Relaxed structures: amorphous Fe65P18Zr12Co5

A learned potential made each cell by melting and quenching, and DFT then relaxed it at 0 K.

A cell of the glass, with its volume free (Co5Fe63P17Zr12), relaxed in r2SCAN:
97
Lattice="10.8661 0 0 0 10.8661 0 0 0 10.8661" pbc="T T T"
Zr 3.842 10.486 0.037
Fe 6.951 5.365 0.07
Co 7.133 7.629 0.172
Fe 9.947 10 0.267
Fe 1.329 9.797 0.498
Zr 7.041 10.544 0.778
P 9.328 1.252 0.92
Fe 5.103 3.994 0.982
P 5.233 8.375 1.031
P 3.189 5.247 1.102
Fe 0.145 7.753 1.352
P 8.789 8.388 1.438
Zr 2.729 2.523 1.581
Fe 0.924 4.752 1.631
Zr 9.09 5.706 1.597
Fe 5.512 6.08 2.031
Zr 2.827 7.776 2.015
Fe 0.377 0.97 2.084
Fe 5.636 1.813 2.105
Fe 9.877 3.102 2.242
P 2.477 10.642 2.339
Fe 4.65 9.909 2.644
Fe 9.236 10.271 2.685
Fe 8.025 1.583 2.78
Fe 7.205 4.06 2.778
Zr 6.869 8.335 3.206
Fe 3.003 5.264 3.349
Fe 0.64 9.397 3.298
P 6.387 0.122 3.398
Fe 4.931 3.66 3.417
Fe 0.816 6.341 3.425
Fe 9.735 7.655 3.59
Fe 0.794 3.464 3.761
Fe 1.715 1.098 4.153
Fe 4.259 1.12 4.151
P 8.068 6.229 4.216
P 8.879 2.965 4.343
P 2.978 3.115 4.291
Fe 2.988 9.608 4.334
Fe 9.994 4.998 4.39
Fe 10.099 0.921 4.478
Fe 5.828 5.595 4.512
Fe 6.533 2.327 4.653
Fe 4.331 7.404 4.876
P 9.558 9.433 4.899
Fe 7.705 10.617 5.083
Fe 1.858 7.477 5.174
Fe 5.335 9.653 5.351
Co 3.593 5.07 5.55
Fe 1.291 5.066 5.909
Fe 6.789 7.412 5.868
Fe 10.531 2.853 6.017
Zr 0.897 10.141 6.033
Fe 4.661 3.04 6.097
Zr 7.809 4.585 6.208
Fe 3.327 0.476 6.301
Fe 8.301 1.723 6.297
Fe 2.084 2.605 6.257
Fe 5.747 0.845 6.593
Fe 3.225 8.955 6.652
Zr 9.642 7.543 6.88
Fe 9.186 10.466 7
P 10.197 4.919 7.1
Fe 5.333 5.436 7.151
Co 3.065 6.645 7.309
Fe 6.92 9.514 7.298
Fe 5.158 7.871 7.485
Fe 0.497 1.206 7.722
Fe 6.434 2.742 7.742
P 1.298 8.135 7.666
Fe 3.102 4.408 7.896
P 4.508 10.228 8.101
Fe 9.09 3.026 8.245
P 7.825 0.942 8.388
Fe 0.759 3.447 8.382
Fe 0.991 5.92 8.442
Fe 7.283 7.047 8.527
Fe 2.112 10.354 8.616
Zr 3.395 1.899 8.685
P 7.003 4.719 8.742
Fe 10.725 9.738 8.878
Fe 3.297 8.41 9.19
Fe 8.286 9.495 9.223
Co 5.965 0.538 9.261
Fe 9.212 5.242 9.263
Co 5.07 3.812 9.393
Fe 9.737 1.081 9.536
Fe 5.811 8.897 9.589
Zr 4.553 6.284 9.913
Fe 1.072 7.9 9.958
Fe 9.405 7.552 10.082
Fe 2.112 4.318 10.172
Fe 1.128 1.127 10.268
P 0.179 5.837 10.633
Zr 7.584 2.829 10.699
P 5.077 1.914 10.769
Fe 10.615 3.268 10.764

A cell of the glass, with its volume free (Co5Fe67P19Zr12), relaxed in r2SCAN:
103
Lattice="11.0111 0 0 0 11.0111 0 0 0 11.0111" pbc="T T T"
Fe 1.69 2.165 0.085
Fe 6.107 1.537 0.179
Fe 3.369 4.335 0.168
Fe 7.634 3.54 0.426
Fe 0.711 4.71 0.364
Fe 3.714 6.842 0.442
Fe 6.904 9.956 0.506
P 10.95 0.729 0.822
Fe 4.044 2.199 1.014
P 1.171 6.81 0.997
Fe 6.066 7.281 0.951
Fe 4.485 9.11 1.111
Zr 2.432 10.87 1.234
P 9.634 4.054 1.28
Zr 10.568 9.183 1.256
Fe 9.953 6.481 1.508
P 8.058 8.155 1.625
Zr 8.489 1.167 1.703
Fe 5.227 4.98 1.748
Fe 7.789 5.55 1.927
Fe 0.155 2.624 2.03
P 2.298 3.322 2.011
Fe 2.439 8.24 2.135
Fe 5.315 0.473 2.237
P 6.361 2.834 2.151
Fe 2.643 5.602 2.615
Fe 0.319 4.881 2.81
Fe 6.218 9.233 2.874
Co 8.551 10.021 2.861
Fe 4.514 7.211 3.033
Fe 4.376 2.983 3.331
Fe 8.639 3.485 3.265
Fe 0.226 0.764 3.403
Fe 0.547 7.309 3.354
Fe 3.842 9.636 3.451
Fe 6.844 7.021 3.57
Fe 9.084 7.691 3.605
Fe 2.855 1.063 3.654
Fe 1.487 9.726 3.846
P 10.303 9.619 4.011
Fe 6.455 4.652 4.091
P 7.054 10.95 4.075
Co 9.464 5.55 4.212
Fe 6.623 2.145 4.308
Fe 2.01 3.33 4.251
Fe 4.937 0.257 4.689
Fe 10.712 3.367 4.733
Fe 3.752 4.922 4.712
Fe 1.244 5.628 5.022
Zr 9.179 1.03 5.216
P 5.242 6.474 5.29
Fe 5.787 8.782 5.275
Fe 8.232 9.271 5.336
Zr 2.858 7.931 5.489
P 2.844 10.672 5.529
Fe 1.093 1.542 5.699
Fe 8.326 3.759 5.666
Zr 10.571 7.809 5.967
Fe 0.319 10.261 5.954
Zr 7.707 6.591 6.234
Zr 3.916 2.202 6.272
Fe 6.799 0.172 6.422
Fe 10.217 5.149 6.426
P 6.754 2.421 6.575
Fe 1.602 4.008 6.74
Fe 5.605 4.458 6.681
Fe 10.282 2.905 7.129
Fe 3.526 5.745 7.089
Fe 5.329 7.402 7.434
P 7.036 8.987 7.42
Fe 1.219 6.486 7.499
Zr 4.62 10.223 7.533
P 10.711 0.721 7.599
Co 2.052 10.979 7.574
Fe 9.148 10.014 7.666
Fe 8.466 1.402 7.877
Fe 1.41 2.135 8.234
P 9.486 6.332 8.208
Fe 1.012 8.905 8.164
Fe 3.831 3.815 8.463
Zr 7.816 4.153 8.463
Fe 5.775 1.736 8.584
Fe 3.238 7.877 8.569
Fe 11.006 4.733 8.731
Co 6.996 10.612 9.13
Fe 4.924 5.99 9.418
Fe 3.456 1.521 9.478
P 2.94 10.127 9.519
P 1.839 3.792 9.564
Fe 2.264 6.041 9.605
P 10.299 9.182 9.614
Fe 0.806 0.072 9.767
Zr 8.025 7.867 9.754
Fe 5.206 8.524 9.847
P 7.836 1.77 9.97
Zr 10.239 2.574 10.045
Fe 10.917 7.018 10.034
Fe 5.504 3.632 10.169
Co 9.232 11.002 10.269
Fe 9.251 5.329 10.465
Fe 4.881 10.879 10.469
Fe 1.782 8.532 10.582
P 6.884 5.525 10.652

A cell of the glass, with its volume free (Co5Fe63P17Zr12), relaxed in r2SCAN:
97
Lattice="10.8385 0 0 0 10.8385 0 0 0 10.8385" pbc="T T T"
Fe 5.297 2.177 0.038
Fe 6.29 6.485 0.126
Fe 6.592 8.908 0.136
P 5.253 4.539 0.342
Fe 0.046 8.095 0.332
P 10.258 5.887 0.505
Zr 9.188 10.107 0.495
Fe 0.246 1.61 0.75
P 2.461 8.131 0.997
Fe 7.325 3.828 1.179
Co 3.679 5.92 1.201
Zr 4.408 10.469 1.321
Fe 2.623 1.736 1.373
Fe 6.994 0.954 1.548
P 9.076 1.898 1.8
Fe 1.611 3.972 1.813
Zr 8.304 6.934 1.797
Fe 9.807 4.033 1.862
Fe 4.226 3.6 2.045
P 7.36 9.49 2.292
Zr 1.169 9.944 2.441
Zr 0.872 6.644 2.64
Zr 5.213 7.79 2.615
Fe 5.986 5.184 2.738
Fe 4.994 1.647 3.015
Fe 9.741 8.803 3.128
Co 9.006 0.266 3.177
Fe 0.637 1.837 3.225
Fe 7.208 2.611 3.333
P 8.244 4.794 3.358
P 2.943 0.708 3.459
Fe 3.162 5.344 3.498
Fe 6.428 0.041 3.931
Fe 2.844 2.893 3.851
Fe 0.898 4.221 4.188
Fe 4.309 9.928 4.185
Fe 5.077 3.648 4.493
Fe 3.02 7.968 4.503
Fe 7.713 9.016 4.518
Fe 9.938 5.739 4.61
Fe 7.358 6.619 4.608
Fe 4.958 6.065 4.78
Fe 0.513 8.505 4.872
Fe 10.634 0.106 4.952
Zr 9.486 2.798 5.039
Fe 2.048 10.37 5.231
P 8.339 0.287 5.28
Fe 7.223 4.342 5.326
P 9.248 7.673 5.323
Fe 1.552 6.348 5.354
Fe 1.308 2.122 5.65
Fe 5.694 8.203 5.581
Fe 6.871 1.907 5.693
Zr 4.257 1.298 5.893
Zr 3.106 4.295 6.287
Co 4.082 9.543 6.523
Fe 0.284 4.627 6.617
Fe 3.737 7.011 6.601
Fe 9.487 9.58 6.604
Fe 6.502 10.312 6.668
Fe 6.008 5.757 6.841
P 5.684 3.425 6.955
Fe 8.811 5.613 6.997
Fe 1.829 8.658 6.971
Fe 10.658 7.299 7.057
Fe 7.755 7.865 7.087
Fe 8.921 0.941 7.396
Fe 0.933 0.001 7.489
Co 8.052 3.318 7.531
P 2.421 1.954 7.649
P 1.78 6.139 7.764
Fe 0.039 2.237 7.885
Fe 6.435 1.512 8.202
P 3.704 8.481 8.42
P 9.889 4.094 8.529
Fe 5.961 8.248 8.558
Fe 4.22 2.93 8.694
Fe 1.694 4.029 8.682
Fe 7.806 9.998 8.737
P 7.004 6.224 8.78
Fe 10.341 9.053 8.8
Zr 4.11 0.109 8.991
Zr 4.121 5.868 9.086
Fe 10.674 6.19 9.109
Fe 6.367 3.985 9.28
P 10.506 0.491 9.415
Fe 1.735 7.986 9.353
Fe 8.619 7.579 9.757
Fe 1.877 1.653 9.866
Zr 8.558 2.193 10.059
Fe 8.489 5.01 10.114
P 6.52 0.298 10.255
Fe 0.252 3.816 10.55
Fe 4.289 8.235 10.603
Co 1.382 10.177 10.577
Fe 3.027 3.706 10.67
Fe 1.744 5.974 10.713

A cell of the glass, with its volume free (Co5Fe67P19Zr12), relaxed in r2SCAN:
103
Lattice="11.0326 0 0 0 11.0326 0 0 0 11.0326" pbc="T T T"
Zr 2.556 8.057 0.021
Fe 10.583 5.373 0.212
Fe 7.747 9.455 0.177
P 9.331 0.225 0.458
Fe 5.083 10.281 0.542
Fe 5.404 7.774 0.642
Fe 1.131 3.435 0.715
Zr 2.804 1.006 0.917
Fe 3.738 5.397 1.09
P 0.08 7.714 1.054
Fe 0.803 10.087 1.288
Fe 7.542 7.317 1.586
Fe 6.202 5.088 1.698
Fe 9.552 9.284 1.732
Fe 5.121 2.813 1.766
Fe 7.585 2.797 1.8
P 6.257 0.68 1.952
P 10.383 3.648 2.018
Fe 10.751 1.29 2.085
Fe 8.659 5.015 2.103
P 3.167 9.562 2.052
P 2.913 3.418 2.17
Zr 1.315 5.622 2.497
Co 3.536 7.326 2.501
Fe 8.526 0.391 2.647
Co 4.421 0.078 2.887
P 5.631 7.076 2.88
Fe 9.67 7.108 2.854
Fe 1.357 8.323 3.022
Zr 6.796 9.418 3.263
Fe 0.909 2.859 3.632
Zr 1.624 0.016 3.77
Fe 9.161 2.683 3.822
Zr 4.504 4.87 3.941
Fe 7.202 4.117 4.001
Fe 3.316 2.374 4.089
Fe 7.461 6.506 4.081
Fe 10.12 4.909 4.183
Zr 10.099 9.42 4.339
Zr 6.287 1.645 4.351
Fe 3.74 9.068 4.386
Fe 0.433 6.882 4.789
Co 2.811 6.88 4.761
P 3.866 0.403 4.913
P 8.219 0.078 5.007
Fe 10.397 1.109 5.017
Fe 1.659 4.683 5.265
P 9.288 7.014 5.281
Fe 5.47 7.586 5.362
Fe 1.626 8.745 5.649
Fe 5.51 10.128 5.674
P 6.301 5.518 5.847
Fe 10.752 3.279 5.9
Fe 7.796 8.866 5.89
Fe 1.793 1.816 6.035
Fe 8.488 4.584 6.066
P 0.589 10.621 6.241
P 3.424 3.399 6.315
Fe 4.677 1.622 6.517
Fe 6.142 3.409 6.489
Fe 8.425 2.122 6.588
Fe 3.821 5.553 6.561
Fe 10.544 5.684 6.766
Fe 2.879 10.545 6.818
Fe 1.672 6.715 7.017
Fe 3.748 8.127 7.03
Co 9.451 10.511 6.962
Fe 7.166 0.044 7.137
Fe 7.816 6.829 7.092
Fe 10.464 8.174 7.069
Fe 6.001 8.776 7.66
P 5.008 0.051 7.919
P 9.688 3.715 7.942
Fe 5.563 6.286 7.915
Zr 11.012 1.331 8.034
Zr 1.457 4.2 8.168
Co 1.675 8.773 8.244
Fe 3.155 1.695 8.36
Fe 8.33 8.937 8.405
Fe 4.699 3.751 8.453
Fe 7.265 4.489 8.511
Fe 6.676 1.918 8.578
Fe 9.322 5.889 8.904
Fe 3.241 6.13 8.95
Fe 8.658 0.33 9.176
Fe 0.514 6.719 9.249
P 4.7 7.884 9.444
Fe 3.842 10.056 9.421
Fe 6.405 10.336 9.514
Fe 7.038 7.319 9.643
P 1.574 2.31 9.904
Zr 10.463 9.283 9.912
P 1.73 10.353 9.922
Fe 4.834 1.403 10.115
Fe 5.326 5.575 10.268
Zr 9.339 2.931 10.478
Fe 3.491 3.577 10.518
Fe 6.271 3.339 10.608
Fe 0.259 0.827 10.735
P 1.866 5.378 10.677
Fe 7.789 5.25 10.862
Fe 7.166 1.056 11.023
Fe 9.142 7.237 10.952
